Relaxed structures from a DFT study of interstitial N in SiC (P63mc)

They can include metastable forms and reference structures, such as a clean host or a free molecule. Learned potentials proposed many of the starting structures, and made any amorphous part.

A periodic cell (C200NSi200, charge -1), relaxed in HSE06:
401
Lattice="15.3642 0 0 -7.6821 13.3058 0 0 0 20.1129" pbc="T T T"
Si 0.004 0 0.001
Si 12.295 0 0
Si -1.535 2.661 0
Si 1.539 2.658 0.001
Si 4.61 2.657 0
Si 10.756 2.661 0
Si -3.072 5.322 0
Si 0.002 5.32 0
Si 3.075 5.319 0
Si 6.147 5.32 0
Si 9.219 5.322 -0.001
Si 1.54 7.981 -0.002
Si 4.612 7.982 0.001
Si 7.685 7.983 0
Si -6.142 10.646 0
Si 3.077 10.643 -0.002
Si 6.15 10.644 0
Si -4.605 13.304 0.001
C 0.005 0 1.886
C 12.297 -0.001 1.885
C -1.535 2.661 1.886
C 1.539 2.657 1.886
C 4.612 2.655 1.887
C 7.686 2.658 1.883
C 10.757 2.66 1.886
C -3.071 5.321 1.886
C 0.004 5.318 1.885
C 3.077 5.317 1.885
C 6.149 5.319 1.886
C 9.221 5.321 1.885
C -4.605 7.982 1.883
C -1.53 7.976 1.878
C 1.544 7.978 1.883
C 4.615 7.98 1.887
C 7.687 7.982 1.886
C -6.139 10.645 1.887
C -3.062 10.634 1.873
C 0.011 10.638 1.875
C 3.081 10.641 1.883
C 6.152 10.644 1.885
C -4.599 13.3 1.889
C -1.522 13.302 1.873
C 1.546 13.304 1.879
Si 0.001 1.774 2.517
Si 3.074 1.769 2.522
Si 6.15 1.767 2.513
Si 9.222 1.77 2.514
Si 12.294 1.773 2.517
Si -1.534 4.434 2.517
Si 1.541 4.431 2.517
Si 4.613 4.43 2.517
Si 7.685 4.432 2.515
Si 10.757 4.434 2.516
Si -3.068 7.095 2.514
Si 0.007 7.092 2.511
Si 3.08 7.09 2.517
Si 6.151 7.093 2.516
Si 9.224 7.096 2.515
Si -1.523 9.749 2.504
Si -4.601 9.757 2.513
Si 1.547 9.752 2.511
Si 4.618 9.755 2.517
Si 7.689 9.757 2.517
Si -6.141 12.42 2.522
Si -3.05 12.406 2.5
Si 0.014 12.411 2.504
Si 3.081 12.415 2.511
Si 6.152 12.418 2.517
C -0.008 1.779 4.406
C 3.068 1.765 4.418
C 6.152 1.763 4.404
C 9.222 1.769 4.405
C 12.29 1.774 4.409
C -1.536 4.437 4.409
C 1.539 4.43 4.406
C 4.614 4.426 4.406
C 7.686 4.43 4.406
C 10.757 4.434 4.408
C -3.066 7.096 4.405
C 0.013 7.09 4.399
C 3.084 7.086 4.408
C 6.154 7.092 4.406
C 9.225 7.096 4.406
C -1.508 9.74 4.388
C 1.556 9.747 4.4
C -4.597 9.758 4.404
C 4.624 9.753 4.408
C 7.692 9.758 4.406
C -6.14 12.428 4.417
C -3.024 12.391 4.375
C 0.03 12.404 4.388
C 3.085 12.411 4.399
C 6.152 12.419 4.406
Si -0.002 0.014 5.04
Si 4.61 2.648 5.03
Si 1.523 2.656 5.039
Si 7.684 2.654 5.029
Si 10.754 2.66 5.031
Si 13.822 2.665 5.037
Si -3.072 5.324 5.031
Si 0.004 5.322 5.027
Si 3.077 5.31 5.035
Si 6.148 5.316 5.028
Si 9.22 5.322 5.029
Si -4.602 7.985 5.029
Si -1.521 7.973 5.025
Si 1.549 7.975 5.027
Si 4.618 7.978 5.03
Si 7.689 7.985 5.028
Si -3.038 10.62 5.018
Si 0.022 10.632 5.021
Si 3.087 10.638 5.027
Si 6.159 10.647 5.035
Si -6.134 10.651 5.03
Si -4.554 13.274 5
Si -1.498 13.289 5.018
Si 1.553 13.297 5.025
Si 4.612 13.303 5.027
C -4.232 13.088 6.801
C 15.273 0.032 6.916
C 4.603 2.639 6.908
C 1.463 2.724 6.915
C 7.686 2.658 6.914
C 10.745 2.664 6.917
C 13.8 2.677 6.925
C -0.012 5.347 6.91
C 3.074 5.3 6.921
C 6.146 5.316 6.913
C 9.215 5.324 6.914
C 12.284 5.329 6.917
C -4.604 7.982 6.914
C -1.51 7.956 6.908
C 1.553 7.972 6.912
C 4.619 7.978 6.916
C 7.688 7.987 6.913
C -2.982 10.541 6.89
C 0.036 10.624 6.906
C 3.091 10.636 6.912
C -6.129 10.661 6.908
C 6.165 10.655 6.921
C -1.401 13.279 6.89
C 1.573 13.297 6.908
C 4.582 13.304 6.91
Si 4.764 0.853 7.508
Si 7.741 0.878 7.541
Si 10.753 0.887 7.546
Si 6.139 3.539 7.542
Si 9.211 3.552 7.544
Si 12.271 3.56 7.549
Si -1.538 6.211 7.546
Si 1.541 6.202 7.545
Si 4.607 6.199 7.544
Si 7.679 6.211 7.543
Si 10.748 6.214 7.544
Si -3.036 8.824 7.541
Si 0.017 8.856 7.54
Si 3.083 8.865 7.542
Si 6.154 8.877 7.544
Si 9.223 8.881 7.542
Si -4.502 11.414 7.507
Si -1.496 11.509 7.532
Si 1.557 11.525 7.54
Si 4.618 11.532 7.545
Si 13.756 0.897 7.553
Si 3.05 3.51 7.56
Si -0.044 3.606 7.553
Si 7.704 11.57 7.56
Si 1.205 1.079 7.731
N 2.614 0.269 7.839
C 4.666 0.89 9.394
C 7.693 0.886 9.433
C 10.735 0.892 9.439
C 13.76 0.9 9.447
C -0.045 3.601 9.447
C 6.138 3.551 9.432
C 9.207 3.554 9.436
C 12.269 3.561 9.44
C -1.55 6.224 9.439
C 1.531 6.21 9.438
C 4.604 6.208 9.436
C 7.675 6.214 9.434
C 10.744 6.216 9.436
C -3.067 8.862 9.433
C 0.004 8.867 9.434
C 3.074 8.87 9.435
C 6.145 8.876 9.436
C 9.212 8.876 9.432
C -4.583 11.482 9.393
C -1.525 11.525 9.427
C 1.541 11.53 9.434
C 4.606 11.536 9.438
C 3.048 3.535 9.451
C 7.681 11.56 9.451
C 1.305 1.021 9.6
Si 2.975 0.057 9.698
Si 4.602 2.64 10.042
Si -6.131 10.662 10.042
Si 9.212 0 10.059
Si 12.257 0.004 10.067
Si 15.273 0.021 10.132
Si 1.473 2.73 10.132
Si 7.673 2.659 10.052
Si 10.74 2.666 10.059
Si 13.802 2.676 10.064
Si 3.066 5.315 10.058
Si 6.141 5.32 10.054
Si 9.21 5.327 10.056
Si 12.28 5.333 10.059
Si -0.02 5.351 10.067
Si -4.612 7.993 10.052
Si -1.539 7.99 10.059
Si 1.537 7.983 10.057
Si 4.609 7.984 10.055
Si 7.681 7.989 10.054
Si -3.069 10.645 10.052
Si 0.002 10.643 10.052
Si 3.073 10.644 10.057
Si 6.149 10.654 10.058
Si -1.534 13.303 10.052
C 3.047 0.015 11.85
C 6.142 -0.001 11.937
C 9.21 -0.001 11.946
C 4.601 2.659 11.932
C 7.675 2.663 11.94
C 10.745 2.664 11.946
C 3.067 5.327 11.947
C 6.14 5.324 11.942
C 9.212 5.326 11.943
C 12.284 5.33 11.946
C -4.614 7.989 11.94
C -1.54 7.992 11.946
C 1.534 7.986 11.945
C 4.607 7.985 11.943
C 7.678 7.988 11.942
C -3.074 10.649 11.937
C -0.001 10.646 11.941
C 3.069 10.645 11.945
C 6.139 10.647 11.947
C -6.148 10.653 11.932
C 12.274 0 11.955
C 1.517 2.701 11.996
C 13.814 2.669 11.951
C -0.008 5.338 11.955
C 7.638 13.302 11.996
Si 3.058 1.754 12.537
Si -6.136 12.442 12.537
Si -3.116 12.444 12.521
Si -0.013 1.782 12.588
Si 6.134 1.772 12.561
Si 9.209 1.775 12.57
Si 12.281 1.776 12.576
Si -1.544 4.444 12.576
Si 4.602 4.43 12.565
Si 7.675 4.436 12.568
Si 10.748 4.439 12.571
Si 1.529 4.457 12.599
Si -3.078 7.105 12.57
Si -0.006 7.107 12.577
Si 3.071 7.099 12.571
Si 6.143 7.098 12.569
Si 9.215 7.102 12.568
Si -4.613 9.769 12.561
Si -1.544 9.769 12.569
Si 1.533 9.76 12.571
Si 4.607 9.758 12.571
Si 7.683 9.767 12.565
Si -0.013 12.42 12.569
Si 3.06 12.419 12.577
Si 6.124 12.414 12.599
C -3.084 12.425 14.44
C -0.01 1.78 14.477
C 3.066 1.776 14.451
C 6.14 1.776 14.457
C 9.213 1.775 14.463
C 12.285 1.776 14.469
C -1.541 4.44 14.469
C 4.604 4.436 14.461
C 7.678 4.437 14.462
C 10.75 4.438 14.464
C 1.531 4.45 14.483
C -3.077 7.101 14.463
C -0.004 7.103 14.469
C 3.071 7.1 14.465
C 6.143 7.098 14.463
C 9.215 7.099 14.462
C -4.614 9.761 14.457
C -1.54 9.763 14.462
C 1.534 9.759 14.464
C 4.606 9.758 14.465
C 7.679 9.761 14.461
C -6.151 12.424 14.451
C -0.006 12.42 14.462
C 3.065 12.419 14.469
C 6.131 12.416 14.483
Si 3.066 0.004 15.069
Si 6.133 0 15.07
Si 9.211 0.001 15.083
Si 12.282 0.001 15.092
Si 15.361 0 15.081
Si 1.535 2.664 15.081
Si 4.6 2.659 15.074
Si 7.675 2.662 15.08
Si 10.749 2.663 15.084
Si 13.822 2.665 15.09
Si -0.005 5.33 15.092
Si 3.072 5.326 15.089
Si 6.141 5.322 15.081
Si 9.214 5.325 15.082
Si 12.287 5.327 15.084
Si -4.613 7.99 15.08
Si -1.541 7.99 15.083
Si 1.535 7.986 15.085
Si 4.608 7.985 15.084
Si 7.68 7.988 15.081
Si -0.004 10.647 15.081
Si 3.07 10.645 15.085
Si 6.142 10.643 15.089
Si -6.148 10.654 15.074
Si -3.079 10.656 15.07
C -0.001 0 16.971
C 3.071 0.001 16.964
C 6.142 0 16.962
C 9.217 0.001 16.97
C 12.288 0.002 16.977
C 1.536 2.662 16.971
C 4.607 2.661 16.966
C 7.679 2.662 16.968
C 10.752 2.663 16.971
C 13.824 2.664 16.976
C -0.003 5.325 16.977
C 3.074 5.324 16.975
C 6.144 5.323 16.97
C 9.216 5.324 16.97
C 12.288 5.324 16.971
C -4.612 7.986 16.968
C -1.538 7.985 16.97
C 1.537 7.984 16.972
C 4.61 7.983 16.972
C 7.681 7.985 16.97
C -6.147 10.647 16.966
C -3.075 10.648 16.962
C 0 10.645 16.968
C 3.073 10.644 16.972
C 6.145 10.643 16.975
Si 1.537 0.887 17.597
Si 4.606 0.887 17.593
Si 7.679 0.887 17.593
Si 10.752 0.889 17.6
Si 13.828 0.888 17.6
Si 0 3.548 17.6
Si 3.072 3.547 17.599
Si 6.142 3.547 17.596
Si 9.215 3.549 17.598
Si 12.288 3.55 17.601
Si -1.539 6.211 17.6
Si 1.536 6.209 17.601
Si 4.61 6.21 17.601
Si 7.681 6.21 17.598
Si 10.753 6.212 17.598
Si -3.074 8.874 17.593
Si 0 8.871 17.596
Si 3.074 8.87 17.599
Si 6.146 8.87 17.601
Si 9.218 8.874 17.596
Si -4.61 11.535 17.593
Si -1.538 11.533 17.591
Si 1.536 11.532 17.596
Si 4.609 11.532 17.601
Si 7.683 11.533 17.599
C 1.54 0.885 19.491
C 4.612 0.885 19.487
C 7.686 0.887 19.484
C 10.757 0.888 19.491
C 13.83 0.887 19.492
C 0.002 3.546 19.492
C 3.075 3.546 19.492
C 6.146 3.547 19.49
C 9.219 3.548 19.49
C 12.291 3.548 19.492
C -1.536 6.207 19.491
C 1.538 6.207 19.492
C 4.611 6.208 19.493
C 7.683 6.209 19.491
C 10.755 6.209 19.49
C -3.071 8.868 19.484
C 0.003 8.867 19.488
C 3.076 8.869 19.491
C 6.148 8.869 19.493
C 9.22 8.871 19.49
C -4.606 11.531 19.487
C -1.533 11.53 19.484
C 1.541 11.531 19.488
C 4.612 11.531 19.492
C 7.685 11.531 19.492
Si 9.222 0 20.108
Si 7.683 2.659 20.11
Si -4.607 7.984 20.11
Si -1.534 7.981 20.108
Si -3.069 10.641 20.104
Si 0.005 10.642 20.105
Si -1.531 13.304 20.104

A periodic cell (C200NSi200, charge +1), relaxed in DD-r2SCAN (15.1% exact exchange):
401
Lattice="15.3472 0 0 -7.6736 13.2911 0 0 0 20.0951" pbc="T T T"
Si 0 -0.001 -0.001
Si 3.069 0 0
Si 6.139 0.002 0
Si 9.208 0.002 0
Si 12.278 0 0
Si 4.604 2.66 0
Si 7.673 2.66 0.003
Si 10.742 2.66 0
Si 6.139 5.318 0
Si 9.208 5.318 0
Si 7.673 7.975 -0.001
Si -6.139 10.632 0.001
Si 6.139 10.632 0.001
C 0 0.001 1.883
C 3.068 0.003 1.884
C 6.138 0.005 1.884
C 9.209 0.005 1.884
C 12.279 0.003 1.884
C -1.535 2.661 1.879
C 1.534 2.661 1.879
C 4.604 2.663 1.884
C 7.673 2.662 1.887
C 10.743 2.663 1.884
C -3.071 5.322 1.878
C 0 5.325 1.875
C 3.071 5.322 1.878
C 6.139 5.32 1.884
C 9.208 5.32 1.884
C -4.605 7.978 1.881
C -1.54 7.984 1.871
C 1.539 7.984 1.871
C 4.604 7.978 1.881
C 7.673 7.977 1.884
C -6.14 10.635 1.885
C -3.072 10.638 1.881
C 0 10.64 1.878
C 3.071 10.638 1.88
C 6.139 10.635 1.885
Si 0 1.774 2.503
Si 3.07 1.776 2.506
Si 6.138 1.777 2.513
Si 9.208 1.777 2.513
Si 12.277 1.776 2.506
Si -1.537 4.436 2.497
Si 1.537 4.436 2.497
Si 4.604 4.435 2.509
Si 7.673 4.435 2.512
Si 10.743 4.435 2.509
Si -3.07 7.094 2.505
Si 0 7.108 2.484
Si 3.069 7.094 2.505
Si 6.138 7.092 2.51
Si 9.208 7.092 2.51
Si 7.673 9.749 2.512
Si -4.604 9.75 2.509
Si -1.536 9.756 2.503
Si 1.535 9.756 2.503
Si 4.604 9.75 2.509
Si -6.139 12.407 2.511
Si -3.07 12.41 2.509
Si 0 12.412 2.509
Si 3.07 12.41 2.509
Si 6.139 12.407 2.511
C 0 1.774 4.395
C 3.07 1.778 4.399
C 6.137 1.781 4.405
C 9.21 1.781 4.405
C 12.277 1.778 4.398
C -1.534 4.44 4.387
C 1.533 4.44 4.386
C 4.602 4.437 4.402
C 7.673 4.436 4.403
C 10.744 4.436 4.402
C -3.068 7.096 4.398
C 0 7.129 4.361
C 3.067 7.096 4.398
C 6.138 7.093 4.402
C 9.209 7.093 4.402
C -4.604 9.752 4.401
C -1.537 9.765 4.392
C 1.536 9.765 4.392
C 4.603 9.752 4.401
C 7.673 9.75 4.403
C -6.14 12.409 4.403
C -3.071 12.415 4.4
C 0 12.417 4.4
C 3.07 12.415 4.4
C 6.139 12.409 4.403
Si 0 5.367 4.946
Si 0 0.001 5.02
Si 3.069 0.005 5.019
Si 6.138 0.009 5.021
Si 9.209 0.009 5.021
Si 12.278 0.005 5.019
Si -1.537 2.662 4.998
Si 1.537 2.662 4.999
Si 4.602 2.666 5.024
Si 7.673 2.665 5.023
Si 10.745 2.666 5.024
Si -3.069 5.323 5.015
Si 3.068 5.323 5.015
Si 6.138 5.322 5.021
Si 9.208 5.322 5.021
Si -4.604 7.98 5.019
Si -1.536 7.997 5.004
Si 1.536 7.997 5.004
Si 4.603 7.98 5.019
Si 7.673 7.978 5.021
Si -6.139 10.635 5.021
Si -3.071 10.644 5.016
Si 0 10.647 5.015
Si 3.07 10.644 5.016
Si 6.138 10.635 5.021
C 0 5.42 6.801
C 0 -0.001 6.913
C 3.066 0.01 6.905
C 6.137 0.01 6.907
C 9.21 0.01 6.907
C 12.281 0.009 6.905
C -1.519 2.671 6.899
C 1.518 2.671 6.9
C 4.592 2.666 6.914
C 7.673 2.665 6.91
C 10.754 2.666 6.914
C -3.065 5.321 6.909
C 3.064 5.321 6.909
C 6.137 5.32 6.908
C 9.21 5.32 6.908
C -4.603 7.978 6.905
C -1.539 8.008 6.889
C 1.538 8.008 6.889
C 4.602 7.978 6.905
C 7.673 7.975 6.907
C -6.139 10.634 6.908
C -3.072 10.648 6.901
C 3.071 10.648 6.901
C 6.138 10.634 6.908
C 0 10.651 6.901
Si -0.001 3.664 7.316
Si 1.53 0.885 7.53
Si 4.602 0.892 7.535
Si 7.673 0.893 7.535
Si 10.744 0.891 7.535
Si 13.816 0.885 7.53
Si 3.051 3.549 7.541
Si 6.135 3.549 7.535
Si 9.211 3.548 7.535
Si 12.295 3.549 7.541
Si -1.545 6.246 7.5
Si 1.545 6.246 7.5
Si 4.603 6.206 7.534
Si 7.673 6.203 7.535
Si 10.743 6.206 7.534
Si -3.075 8.879 7.527
Si 0 8.885 7.524
Si 3.074 8.879 7.527
Si 6.139 8.859 7.534
Si 9.208 8.859 7.534
Si -4.606 11.523 7.532
Si -1.536 11.53 7.532
Si 1.536 11.53 7.532
Si 4.605 11.523 7.532
Si 7.673 11.511 7.536
N -0.001 4.089 8.998
C 1.557 0.796 9.427
C 13.788 0.795 9.427
C 4.604 0.883 9.43
C 7.673 0.888 9.427
C 10.743 0.882 9.43
C 3.043 3.528 9.444
C 6.136 3.543 9.428
C 9.21 3.543 9.428
C 12.304 3.527 9.444
C 4.596 6.193 9.425
C 7.673 6.196 9.426
C 10.751 6.193 9.425
C -1.566 6.285 9.401
C 1.566 6.286 9.401
C 6.138 8.847 9.425
C 9.209 8.847 9.425
C -3.082 8.879 9.418
C 0 8.885 9.419
C 3.081 8.879 9.418
C -4.599 11.496 9.424
C -1.537 11.526 9.425
C 1.536 11.526 9.425
C 4.598 11.496 9.424
C 7.673 11.488 9.428
C 0 3.039 9.786
Si 7.673 2.657 10.05
Si -3.056 5.321 10.048
Si 3.056 5.321 10.048
Si 6.137 5.315 10.049
Si 9.21 5.314 10.048
Si 0 5.549 9.988
Si -4.602 7.97 10.045
Si -1.552 8.031 10.042
Si 1.552 8.031 10.042
Si 4.602 7.97 10.045
Si 7.673 7.966 10.047
Si -3.067 10.633 10.048
Si 0 10.649 10.046
Si 3.066 10.633 10.048
Si 6.134 10.613 10.049
Si 9.212 10.613 10.049
Si 6.143 0.001 10.051
Si 9.204 0.001 10.051
Si 4.615 2.652 10.056
Si 10.731 2.652 10.056
Si -4.573 13.241 10.056
Si 4.572 13.24 10.056
Si 7.673 13.238 10.06
Si 1.696 2.474 10.182
Si 13.65 2.472 10.18
C 4.608 2.649 11.941
C 10.739 2.649 11.94
C 7.673 2.655 11.933
C -3.066 5.31 11.927
C 0 5.28 11.859
C 3.066 5.31 11.927
C 6.137 5.311 11.931
C 9.21 5.311 11.931
C -1.535 7.974 11.925
C 1.534 7.974 11.925
C 4.601 7.968 11.928
C 7.673 7.967 11.931
C 10.745 7.968 11.928
C -3.066 10.625 11.932
C 0 10.632 11.931
C 3.065 10.625 11.932
C 6.136 10.621 11.933
C 9.21 10.621 11.933
C -4.595 13.274 11.942
C -1.533 13.287 11.935
C 1.533 13.287 11.935
C 4.594 13.274 11.942
C 7.673 13.272 11.94
C 1.566 2.612 12.019
C 13.781 2.612 12.018
Si 0 7.084 12.544
Si 0 1.734 12.605
Si 3.107 1.74 12.614
Si 12.24 1.74 12.613
Si 6.146 1.767 12.568
Si 9.201 1.767 12.568
Si -1.545 4.417 12.554
Si 1.545 4.418 12.555
Si 4.606 4.425 12.564
Si 7.673 4.427 12.563
Si 10.741 4.425 12.564
Si -3.069 7.085 12.558
Si 3.068 7.086 12.558
Si 6.138 7.083 12.561
Si 9.209 7.083 12.561
Si -4.601 9.738 12.562
Si -1.531 9.745 12.564
Si 1.531 9.745 12.564
Si 4.6 9.738 12.562
Si 7.673 9.737 12.563
Si -6.133 12.387 12.571
Si -3.06 12.391 12.57
Si 0 12.402 12.565
Si 3.059 12.391 12.57
Si 6.132 12.387 12.571
C -1.531 4.422 14.442
C 1.531 4.423 14.442
C -3.069 7.082 14.446
C 0 7.073 14.432
C 3.068 7.082 14.446
C 6.138 7.084 14.449
C 9.209 7.084 14.449
C 0 1.757 14.475
C 3.083 1.757 14.482
C 6.141 1.767 14.455
C 9.205 1.767 14.455
C 12.264 1.757 14.482
C 4.603 4.424 14.451
C 7.673 4.426 14.451
C 10.744 4.424 14.451
C -4.602 9.74 14.45
C -1.533 9.74 14.45
C 1.532 9.74 14.45
C 4.602 9.74 14.45
C 7.673 9.741 14.451
C -6.137 12.397 14.457
C -3.066 12.397 14.456
C 0 12.4 14.453
C 3.065 12.397 14.456
C 6.136 12.397 14.457
Si 1.539 2.649 15.081
Si 13.808 2.649 15.081
Si 4.613 2.654 15.086
Si 7.673 2.656 15.077
Si 10.734 2.654 15.086
Si 0 5.308 15.07
Si 3.069 5.312 15.07
Si 6.139 5.313 15.073
Si 9.208 5.313 15.073
Si 12.278 5.312 15.07
Si -1.535 7.967 15.066
Si 1.534 7.967 15.066
Si 4.604 7.969 15.071
Si 7.673 7.969 15.072
Si 10.743 7.969 15.071
Si -3.068 10.625 15.075
Si 0 10.629 15.074
Si 3.067 10.625 15.075
Si 6.138 10.624 15.076
Si 9.209 10.624 15.076
Si -4.599 13.276 15.089
Si -1.533 13.286 15.078
Si 1.532 13.286 15.078
Si 4.599 13.276 15.088
Si 7.673 13.275 15.087
C -1.533 7.97 16.948
C 1.533 7.97 16.948
C 1.536 2.655 16.959
C 4.607 2.657 16.964
C 7.673 2.657 16.959
C 10.739 2.657 16.964
C 13.811 2.655 16.959
C 0 5.312 16.951
C 3.068 5.313 16.952
C 6.139 5.314 16.955
C 9.208 5.314 16.955
C 12.278 5.313 16.952
C 4.603 7.971 16.953
C 7.673 7.971 16.955
C 10.743 7.971 16.953
C -3.069 10.629 16.956
C 0 10.631 16.955
C 3.069 10.629 16.956
C 6.138 10.628 16.957
C 9.208 10.628 16.957
C -4.603 13.284 16.965
C -1.534 13.289 16.959
C 1.534 13.289 16.959
C 4.603 13.284 16.965
C 7.673 13.284 16.963
Si 1.535 0.881 17.588
Si 4.605 0.883 17.59
Si 7.673 0.885 17.588
Si 10.741 0.883 17.589
Si 13.812 0.881 17.588
Si 0 3.542 17.584
Si 3.071 3.543 17.586
Si 6.141 3.544 17.589
Si 9.206 3.544 17.589
Si 12.276 3.543 17.586
Si -1.535 6.2 17.58
Si 1.534 6.2 17.58
Si 4.604 6.2 17.582
Si 7.673 6.2 17.585
Si 10.743 6.2 17.582
Si -3.07 8.857 17.58
Si 0 8.859 17.579
Si 3.069 8.857 17.58
Si 6.138 8.856 17.584
Si 9.208 8.856 17.584
Si -4.604 11.513 17.589
Si -1.535 11.517 17.585
Si 1.534 11.517 17.585
Si 4.604 11.513 17.589
Si 7.673 11.512 17.589
C 1.534 0.886 19.475
C 4.604 0.887 19.477
C 7.673 0.887 19.476
C 10.743 0.887 19.477
C 13.812 0.886 19.475
C 0 3.545 19.472
C 3.07 3.545 19.474
C 6.139 3.546 19.477
C 9.207 3.546 19.477
C 12.277 3.545 19.474
C -1.536 6.204 19.468
C 1.535 6.204 19.468
C 4.604 6.203 19.471
C 7.673 6.203 19.474
C 10.742 6.203 19.471
C -3.071 8.862 19.468
C 0 8.862 19.468
C 3.071 8.862 19.468
C 6.139 8.86 19.473
C 9.208 8.86 19.473
C -4.606 11.518 19.476
C -1.536 11.52 19.473
C 1.535 11.52 19.473
C 4.605 11.518 19.476
C 7.673 11.517 19.476
Si -1.535 2.659 20.091
Si 1.535 2.659 20.091
Si -3.071 5.319 20.09
Si 0 5.319 20.087
Si 3.07 5.319 20.09
Si -4.605 7.975 20.092
Si -1.537 7.978 20.085
Si 1.537 7.978 20.085
Si 4.604 7.975 20.092
Si -3.07 10.634 20.092
Si 0 10.635 20.09
Si 3.07 10.634 20.092
